Relaxed crystal structures

ErAu (Pm-3m), relaxed in r2SCAN:
{"group": "Pm-3m", "cell": {"a": 3.537}, "sites": [["Er", "1a", 0, 0, 0], ["Au", "1b", 0.5, 0.5, 0.5]]}

HfCu (Pm-3m), relaxed in r2SCAN:
{"group": "Pm-3m", "cell": {"a": 3.217}, "sites": [["Hf", "1a", 0, 0, 0], ["Cu", "1b", 0.5, 0.5, 0.5]]}

TcAl (P4/mmm), relaxed in r2SCAN:
{"group": "P4/mmm", "cell": {"a": 3.085, "c": 2.944}, "sites": [["Tc", "1a", 0, 0, 0], ["Al", "1d", 0.5, 0.5, 0.5]]}

ScTc (Pm-3m), relaxed in r2SCAN:
{"group": "Pm-3m", "cell": {"a": 3.248}, "sites": [["Sc", "1a", 0, 0, 0], ["Tc", "1b", 0.5, 0.5, 0.5]]}
